Relaxed point defects in MgBi2Te4 (C2/m)

Each is one defect in a periodic cell, named by the atoms that it adds and removes. Nearby atoms may have rearranged, and its site needn't be the most stable one. Unless it was free, the lattice is the bulk crystal's, which may come from another functional.

One Mg vacancy (Bi18Mg8Te36), relaxed in r2SCAN+rVV10:
62
Lattice="0 -12.9868 0 -8.5863 19.4802 7.4952 -12.9579 0 -7.6304" pbc="T T T"
Bi -9.973 -10.853 -5.78
Bi -9.973 -2.134 -5.78
Bi -9.92 -6.493 -5.737
Te -11.835 -8.66 -4.841
Te -11.835 -4.327 -4.841
Te -11.828 0 -4.771
Te -15.494 0 -2.871
Te -15.512 4.322 -2.868
Te -15.512 8.665 -2.868
Te -8.316 -6.493 -2.816
Te -8.313 -2.172 -2.82
Te -8.313 2.172 -2.82
Bi -10.245 0 -1.998
Bi -17.433 6.493 -2.007
Bi -10.227 -4.337 -1.9
Bi -17.462 2.21 -1.926
Bi -10.227 4.337 -1.9
Bi -17.462 10.777 -1.926
Te -12.537 -2.16 -0.974
Te -12.537 2.16 -0.974
Te -19.702 4.304 -1.033
Te -12.541 6.493 -0.993
Te -19.702 8.683 -1.033
Te -19.727 12.987 -0.998
Te -5.352 -8.662 -0.928
Te -5.352 -4.324 -0.928
Te -5.33 0 -0.895
Mg -7.199 -2.148 -0.054
Mg -7.199 2.148 -0.054
Mg -14.351 4.347 -0.078
Mg -14.351 8.639 -0.078
Mg -14.408 12.987 -0.115
Mg -0.003 -8.687 0.001
Mg -0.003 -4.3 0.001
Mg -7.142 6.493 -0.014
Te -9.011 4.333 0.844
Te -16.219 6.493 0.764
Te -9.011 8.654 0.844
Te -16.197 10.817 0.799
Te -16.197 15.156 0.799
Te -1.825 -6.493 0.869
Te -1.848 -2.19 0.904
Te -9.007 0 0.864
Te -1.848 2.19 0.904
Bi -4.087 -4.282 1.797
Bi -11.322 2.157 1.77
Bi -4.087 4.282 1.797
Bi -11.322 10.83 1.77
Bi -4.118 0 1.875
Bi -11.304 6.493 1.87
Te -6.038 -2.17 2.738
Te -6.038 2.17 2.738
Te -13.236 4.321 2.69
Te -6.055 6.493 2.742
Te -13.236 8.666 2.69
Te -13.233 12.987 2.687
Te -9.721 6.493 4.643
Te -9.714 10.821 4.711
Te -9.714 15.153 4.711
Bi -11.629 12.987 5.608
Bi -11.576 8.627 5.651
Bi -11.576 17.346 5.651
